Relaxed crystal structures

TiVI6 (P-31m), relaxed in r2SCAN+rVV10:
{"group": "P-31m", "cell": {"a": 7.08, "c": 6.537}, "sites": [["Ti", "1a", 0, 0, 0], ["V", "1b", 0, 0, 0.5], ["I", "6k", 0.3159, 0, 0.2468]]}

V2OF5 (P1), relaxed in r2SCAN+rVV10:
{"group": "P1", "cell": {"a": 5.291, "b": 5.244, "c": 5.284, "alpha": 56, "beta": 56.29, "gamma": 57.07}, "sites": [["V", "1a", 0.012, 0.012, 0.988], ["V", "1a", 0.4955, 0.4812, 0.511], ["O", "1a", 0.158, 0.3166, 0.7674], ["F", "1a", 0.7572, 0.1071, 0.3837], ["F", "1a", 0.3795, 0.7168, 0.1372], ["F", "1a", 0.8735, 0.6259, 0.2497], ["F", "1a", 0.252, 0.8532, 0.6302], ["F", "1a", 0.6312, 0.2377, 0.879]]}

V2OF5 (P1), relaxed in r2SCAN+rVV10:
{"group": "P1", "cell": {"a": 4.983, "b": 4.992, "c": 9.293, "alpha": 74.63, "beta": 74.32, "gamma": 60.33}, "sites": [["V", "1a", 0.006, 0.006, 0.006], ["V", "1a", 0.2446, 0.2328, 0.2437], ["V", "1a", 0.4814, 0.4748, 0.5061], ["V", "1a", 0.7757, 0.7242, 0.7432], ["O", "1a", 0.0274, 0.1979, 0.1191], ["O", "1a", 0.1541, 0.5032, 0.6216], ["F", "1a", 0.6256, 0.988, 0.1194], ["F", "1a", 0.2524, 0.599, 0.119], ["F", "1a", 0.511, 0.2301, 0.3703], ["F", "1a", 0.8834, 0.4692, 0.3739], ["F", "1a", 0.2701, 0.8506, 0.3668], ["F", "1a", 0.7673, 0.1014, 0.6191], ["F", "1a", 0.5338, 0.7257, 0.6159], ["F", "1a", 0.3749, 0.9793, 0.864], ["F", "1a", 0.7574, 0.3601, 0.8691], ["F", "1a", -0.0106, 0.7444, 0.8772]]}

CrVO2F4 (P1), relaxed in r2SCAN+rVV10:
{"group": "P1", "cell": {"a": 5.191, "b": 5.196, "c": 5.207, "alpha": 56.45, "beta": 55.8, "gamma": 56.6}, "sites": [["V", "1a", 0, 0.035, 0], ["Cr", "1a", 0.5142, 0.4884, 0.4861], ["O", "1a", 0.1491, 0.3362, 0.7479], ["O", "1a", 0.7647, 0.1187, 0.3448], ["F", "1a", 0.3861, 0.7348, 0.1082], ["F", "1a", 0.8907, 0.6209, 0.2298], ["F", "1a", 0.2569, 0.856, 0.6225], ["F", "1a", 0.6426, 0.2277, 0.8644]]}

NiCrVO5 (C2/c), relaxed in r2SCAN+rVV10:
{"group": "C2/c", "cell": {"a": 7.717, "b": 7.686, "c": 7.24, "beta": 121.15}, "sites": [["Cr", "4b", 0, 0.5, 0], ["Ni", "4c", 0.25, 0.25, 0], ["V", "4e", 0, 0.1204, 0.25], ["O", "4e", 0, 0.6064, 0.25], ["O", "8f", 0.2074, -0.0114, 0.3751], ["O", "8f", 0.0321, 0.252, 0.0806]]}
